Relaxed structures: P42/mnm GeO2(100) on I-43d Bi4Si3O12(110)

6 cells of GeO2(100) on 1 of Bi4Si3O12(110), with [001] along [1-1-1]; the film is strained by +2.8% and −5.0% in the plane and +1.3% along its normal. The learned potential PET-MAD placed the film on the substrate, for up to three pairs of terminations. DFT then relaxed up to 6 Å on each side of the interface, with the rest of the substrate held and the rest of the film rigid, and the same atoms of each slab alone.

The strained slab of P42/mnm GeO2(100) alone (48 Ge and 96 O atoms), relaxed in r2SCAN+rVV10:
144
Lattice="8.8671 0 0 -2.9557 8.3599 0 0 0 30.72" pbc="T T F"
O 2.478 1.229 6.608
O 5.433 1.236 6.606
O 8.389 1.228 6.61
O -0.478 5.409 6.61
O 2.477 5.416 6.607
O 5.433 5.41 6.607
Ge 1.001 1.768 7.554
Ge 3.954 1.771 7.552
Ge 6.911 1.77 7.553
Ge -1.957 5.949 7.553
Ge 3.956 5.949 7.553
Ge 0.999 5.951 7.553
O -0.476 2.843 8.322
O 2.477 2.842 8.323
O 5.434 2.842 8.322
O -0.478 7.024 8.321
O 2.479 7.023 8.322
O 5.434 7.022 8.32
O 1.001 0.686 9.006
O 3.956 0.683 9.002
O 6.912 0.684 9.005
O 1.002 4.865 9.004
O 3.956 4.863 9.005
O 6.912 4.862 9.004
Ge -0.476 3.952 9.794
Ge 2.478 3.95 9.794
Ge 5.434 3.951 9.794
Ge -0.478 8.131 9.794
Ge 2.478 8.13 9.794
Ge 5.435 8.129 9.793
O 1.001 3.092 10.617
O 3.957 3.091 10.614
O 6.913 3.095 10.617
O -1.954 7.271 10.615
O 1 7.272 10.617
O 3.956 7.272 10.615
O 2.478 1.003 11.194
O 5.433 1.002 11.195
O 8.389 1.001 11.193
O -0.478 5.184 11.193
O 2.477 5.181 11.194
O 5.433 5.182 11.195
Ge 1.001 1.86 12.018
Ge 3.956 1.86 12.018
Ge 6.912 1.86 12.018
Ge -1.955 6.04 12.018
Ge 1.001 6.04 12.018
Ge 3.957 6.04 12.018
O -0.481 2.7 12.863
O 2.474 2.7 12.863
O 5.43 2.7 12.863
O -0.481 6.88 12.863
O 2.474 6.88 12.863
O 5.43 6.88 12.863
O 0.996 0.61 13.403
O 3.952 0.61 13.403
O 6.908 0.61 13.403
O 0.996 4.79 13.403
O 3.952 4.79 13.403
O 6.908 4.79 13.403
Ge -0.476 3.951 14.247
Ge 2.479 3.951 14.247
Ge 5.435 3.951 14.247
Ge -0.476 8.13 14.247
Ge 2.479 8.13 14.247
Ge 5.435 8.13 14.247
O 1.004 3.11 15.091
O 3.959 3.11 15.091
O 6.915 3.11 15.091
O -1.952 7.29 15.091
O 1.004 7.29 15.091
O 3.959 7.29 15.091
O 2.481 1.02 15.631
O 5.437 1.02 15.631
O 8.393 1.02 15.631
O -0.474 5.2 15.631
O 2.481 5.2 15.631
O 5.437 5.2 15.631
Ge 1.001 1.86 16.474
Ge 3.956 1.86 16.474
Ge 6.912 1.86 16.474
Ge -1.955 6.04 16.474
Ge 1.001 6.04 16.474
Ge 3.957 6.04 16.474
O -0.481 2.7 17.32
O 2.474 2.7 17.32
O 5.43 2.7 17.32
O -0.481 6.88 17.32
O 2.474 6.88 17.32
O 5.43 6.88 17.32
O 0.996 0.61 17.859
O 3.952 0.61 17.859
O 6.908 0.61 17.859
O 0.996 4.79 17.859
O 3.952 4.79 17.859
O 6.908 4.79 17.859
Ge -0.476 3.951 18.703
Ge 2.479 3.951 18.703
Ge 5.435 3.951 18.703
Ge -0.476 8.13 18.703
Ge 2.479 8.13 18.703
Ge 5.435 8.13 18.703
O 1 3.093 19.529
O 3.956 3.093 19.529
O 6.912 3.093 19.529
O -1.956 7.273 19.529
O 1 7.273 19.529
O 3.956 7.273 19.529
O 2.478 1.005 20.109
O 5.434 1.005 20.109
O 8.389 1.005 20.109
O -0.477 5.185 20.109
O 2.478 5.185 20.109
O 5.434 5.185 20.109
Ge 1.001 1.863 20.929
Ge 3.957 1.863 20.929
Ge 6.913 1.863 20.929
Ge -1.955 6.043 20.929
Ge 1.001 6.043 20.929
Ge 3.957 6.043 20.929
O -0.477 2.777 21.72
O 2.479 2.777 21.72
O 5.434 2.777 21.72
O -0.477 6.957 21.72
O 2.479 6.957 21.72
O 5.434 6.957 21.72
O 1 0.756 22.404
O 3.956 0.756 22.404
O 6.911 0.756 22.404
O 1 4.936 22.404
O 3.956 4.936 22.404
O 6.911 4.936 22.404
Ge -0.476 3.865 23.174
Ge 2.479 3.865 23.174
Ge 5.435 3.865 23.174
Ge -0.476 8.045 23.174
Ge 2.479 8.045 23.174
Ge 5.435 8.045 23.174
O 1.002 3.333 24.128
O 3.957 3.333 24.128
O 6.913 3.333 24.128
O -1.954 7.513 24.128
O 1.001 7.513 24.128
O 3.957 7.513 24.128
